Relaxed point defects in SnS2 (P63mc)

Each is one defect in a periodic cell, named by the atoms that it adds and removes. Nearby atoms may have rearranged, and its site needn't be the most stable one. Unless it was free, the lattice is the bulk crystal's, which may come from another functional.

Fe in place of one Sn atom (FeS36Sn17, charge +1, atomic moments summing to 2.9 μB), loosely relaxed in r2SCAN+rVV10:
54
Lattice="10.9826 0 0 5.4913 9.5112 0 0 0 11.9437" pbc="T T T"
Sn 3.664 2.127 0.016
Sn 5.496 5.287 0.031
Sn 12.826 5.28 0.012
Sn 7.31 8.455 0.013
Sn 14.648 8.454 0.003
S 10.978 0.208 1.329
S 9.329 3.066 1.318
S 12.667 3.086 1.336
S 3.662 0.012 1.444
S 7.323 0.009 1.434
S 10.986 6.333 1.436
S 5.504 3.18 1.488
S 3.671 6.348 1.489
S 7.335 6.345 1.481
S 3.666 2.121 4.512
S 7.339 2.123 4.52
S 10.989 2.124 4.522
S 5.501 5.293 4.52
S 9.164 5.286 4.524
S 12.821 5.29 4.526
S 7.329 8.465 4.52
S 10.99 8.459 4.525
S 14.657 8.465 4.519
Sn 1.827 1.064 5.98
Sn 5.493 1.063 5.981
Sn 9.158 1.059 5.987
Sn 3.666 4.225 5.981
Sn 7.321 4.23 5.985
Sn 10.984 4.223 5.991
Sn 5.494 7.4 5.983
Sn 9.149 7.395 5.99
Sn 12.819 7.401 5.99
S 3.648 0 7.445
S 5.486 3.164 7.449
S 3.655 6.333 7.447
S 7.318 0.001 7.453
S 1.828 3.167 7.455
S 9.142 3.165 7.455
S 7.313 6.337 7.452
S 10.978 6.329 7.458
S 5.488 9.506 7.452
S 5.475 1.057 10.461
S 9.269 1.123 10.546
S 10.987 4.035 10.544
S 3.657 4.219 10.493
S 7.312 4.22 10.482
S 5.486 7.392 10.492
S 9.131 7.383 10.462
S 12.808 7.378 10.461
S 1.668 1.148 10.554
Fe 10.986 2.116 11.789
Sn 7.325 2.12 11.938
Sn 9.146 5.271 11.941
Sn 10.974 8.448 11.896

Fe in place of one Sn atom (FeS36Sn17, charge +3, atomic moments summing to 2.9 μB), relaxed in r2SCAN+rVV10:
54
Lattice="10.9826 0 0 5.4913 9.5112 0 0 0 11.9437" pbc="T T T"
Sn 3.671 2.133 0.008
Sn 5.469 5.274 0.058
S 12.702 3.105 1.314
S 10.878 6.253 1.348
S 7.385 6.37 1.355
S 9.033 9.462 1.363
S 5.54 3.141 1.488
S 14.629 6.401 1.484
S 12.672 9.425 1.488
S 10.521 0.685 1.632
S 9.517 2.423 1.627
S 3.694 2.135 4.527
S 7.395 2.137 4.533
S 5.531 5.315 4.533
S 9.212 5.307 4.54
S 7.354 8.503 4.536
S 11.017 8.472 4.533
S 14.7 8.518 4.526
S 11.046 2.16 4.589
S 12.844 5.311 4.551
Sn 1.868 1.087 6.03
Sn 5.524 1.08 5.979
Sn 9.2 1.087 6.033
Sn 3.694 4.244 5.998
Sn 11.017 4.249 6.041
Sn 7.362 4.256 5.985
Sn 5.528 7.427 5.987
Sn 9.172 7.417 5.991
Sn 12.857 7.429 5.989
S 5.531 3.184 7.443
S 0.033 0.007 7.487
S 3.685 0.019 7.461
S 7.342 0.023 7.46
S 1.867 3.193 7.5
S 9.16 3.193 7.487
S 3.693 6.361 7.451
S 7.335 6.356 7.462
S 11.011 6.361 7.467
S 9.193 7.425 10.188
S 5.43 1.042 10.415
S 12.768 7.346 10.41
S 9.226 1.098 10.529
S 7.327 4.137 10.521
S 3.669 4.223 10.471
S 5.424 7.442 10.523
S 1.592 1.101 10.578
S 10.909 3.99 10.557
Sn 9.14 5.424 11.642
Sn 7.439 8.364 11.663
Fe 11.025 2.133 11.832
Sn 7.259 1.985 11.908
Sn 12.833 5.274 11.935
Sn 10.957 8.438 11.863
Sn 14.501 8.459 11.9
